Relaxed structures from a DFT study of a 3-layer stack of WSi2N4 in AbBcBbA BaAcAaB AbBcBbA stacking; sites lettered from the bottom, anions in capitals

They can include metastable forms, forms that only their symmetry keeps from distorting, and reference structures, such as a clean host or a free molecule. Many lattices were held, and may come from another functional.

A free-standing sheet (12 N, 6 Si and 3 W atoms), relaxed in r2SCAN+rVV10:
21
Lattice="2.5073 -1.4476 0 2.5073 1.4476 0 0 0 42" pbc="T T F"
N 0 0 7.669
Si 1.672 0 8.161
N 1.672 0 9.895
W 3.343 0 11.15
N 1.672 0 12.405
Si 1.672 0 14.139
N 0 0 14.627
N 1.672 0 17.524
Si 0 0 18.011
N 0 0 19.745
W 3.343 0 21
N 0 0 22.255
Si 0 0 23.989
N 1.672 0 24.476
N 0 0 27.373
Si 1.672 0 27.861
N 1.672 0 29.595
W 3.343 0 30.85
N 1.672 0 32.105
Si 1.672 0 33.839
N 0 0 34.331

A free-standing sheet (12 N, 6 Si and 3 W atoms), relaxed in rev-vdW-DF2:
21
Lattice="2.5192 -1.4544 0 2.5192 1.4544 0 0 0 42" pbc="T T F"
N 0 0 7.619
Si 1.679 0 8.117
N 1.679 0 9.862
W 3.359 0 11.118
N 1.679 0 12.374
Si 1.679 0 14.118
N 0 0 14.613
N 1.679 0 17.505
Si 0 0 18
N 0 0 19.744
W 3.359 0 21
N 0 0 22.256
Si 0 0 24
N 1.679 0 24.495
N 0 0 27.387
Si 1.679 0 27.882
N 1.679 0 29.626
W 3.359 0 30.882
N 1.679 0 32.138
Si 1.679 0 33.883
N 0 0 34.381

A free-standing sheet (12 N, 6 Si and 3 W atoms), relaxed in optB86b-vdW:
21
Lattice="2.5187 -1.4542 0 2.5187 1.4542 0 0 0 42" pbc="T T F"
N 0 0 7.616
Si 1.679 0 8.116
N 1.679 0 9.861
W 3.358 0 11.118
N 1.679 0 12.374
Si 1.679 0 14.119
N 0 0 14.616
N 1.679 0 17.502
Si 0 0 17.999
N 0 0 19.744
W 3.358 0 21
N 0 0 22.256
Si 0 0 24.001
N 1.679 0 24.498
N 0 0 27.384
Si 1.679 0 27.881
N 1.679 0 29.626
W 3.358 0 30.882
N 1.679 0 32.139
Si 1.679 0 33.884
N 0 0 34.384

A free-standing sheet (12 N, 6 Si and 3 W atoms), relaxed in LDA:
21
Lattice="2.4984 -1.4425 0 2.4984 1.4425 0 0 0 42" pbc="T T F"
N 0 0 7.762
Si 1.666 0 8.253
N 1.666 0 9.985
W 3.331 0 11.227
N 1.666 0 12.469
Si 1.666 0 14.201
N 0 0 14.688
N 1.666 0 17.539
Si 0 0 18.026
N 0 0 19.758
W 3.331 0 21
N 0 0 22.242
Si 0 0 23.974
N 1.666 0 24.461
N 0 0 27.312
Si 1.666 0 27.799
N 1.666 0 29.531
W 3.331 0 30.773
N 1.666 0 32.015
Si 1.666 0 33.747
N 0 0 34.238
